Relaxed structures: Cu3Sn with Pt on 3 of 30 Cu sites and Bi on 2 of 10 Sn sites

The cell and atoms relaxed within their starting symmetry. The learned potential PET-MAD chose the sites of any additives.

The crystal (Bi2Cu27Pt3Sn8), relaxed in r2SCAN:
{"group": "Pm", "cell": {"a": 5.507, "b": 4.314, "c": 24.9, "beta": 96.04}, "sites": [["Bi", "1a", 0.4608, 0, 0.9266], ["Bi", "1b", 0.9299, 0.5, 0.8683], ["Cu", "1a", 0.0677, 0, 0.6273], ["Cu", "1a", 0.1601, 0, 0.8174], ["Cu", "1a", 0.2602, 0, 0.0408], ["Cu", "1a", 0.4635, 0, 0.4347], ["Cu", "1a", 0.5604, 0, 0.1412], ["Cu", "1a", 0.5618, 0, 0.6266], ["Cu", "1a", 0.6532, 0, 0.8166], ["Cu", "1a", 0.6625, 0, 0.3469], ["Cu", "1a", 0.7736, 0, 0.539], ["Cu", "1a", 0.7743, 0, 0.0404], ["Cu", "1a", 0.8661, 0, 0.7303], ["Cu", "1a", 0.8703, 0, 0.2337], ["Cu", "1a", 0.9726, 0, 0.436], ["Cu", "1a", 0.9774, 0, 0.9574], ["Cu", "1b", 0.0287, 0.5, 0.0657], ["Cu", "1b", 0.0325, 0.5, 0.5658], ["Cu", "1b", 0.1163, 0.5, 0.7574], ["Cu", "1b", 0.1169, 0.5, 0.2624], ["Cu", "1b", 0.2197, 0.5, 0.9786], ["Cu", "1b", 0.2338, 0.5, 0.4634], ["Cu", "1b", 0.326, 0.5, 0.6535], ["Cu", "1b", 0.344, 0.5, 0.1731], ["Cu", "1b", 0.4164, 0.5, 0.839], ["Cu", "1b", 0.4468, 0.5, 0.3769], ["Cu", "1b", 0.5367, 0.5, 0.5662], ["Cu", "1b", 0.64, 0.5, 0.7575], ["Cu", "1b", 0.7525, 0.5, 0.9785], ["Pt", "1a", 0.3726, 0, 0.2385], ["Pt", "1b", 0.8336, 0.5, 0.1685], ["Pt", "1b", 0.9419, 0.5, 0.3686], ["Sn", "1a", 0.0756, 0, 0.1376], ["Sn", "1a", 0.1786, 0, 0.3355], ["Sn", "1a", 0.2691, 0, 0.5319], ["Sn", "1a", 0.3617, 0, 0.7233], ["Sn", "1b", 0.5328, 0.5, 0.0716], ["Sn", "1b", 0.6402, 0.5, 0.2731], ["Sn", "1b", 0.7384, 0.5, 0.4696], ["Sn", "1b", 0.8306, 0.5, 0.6608]]}
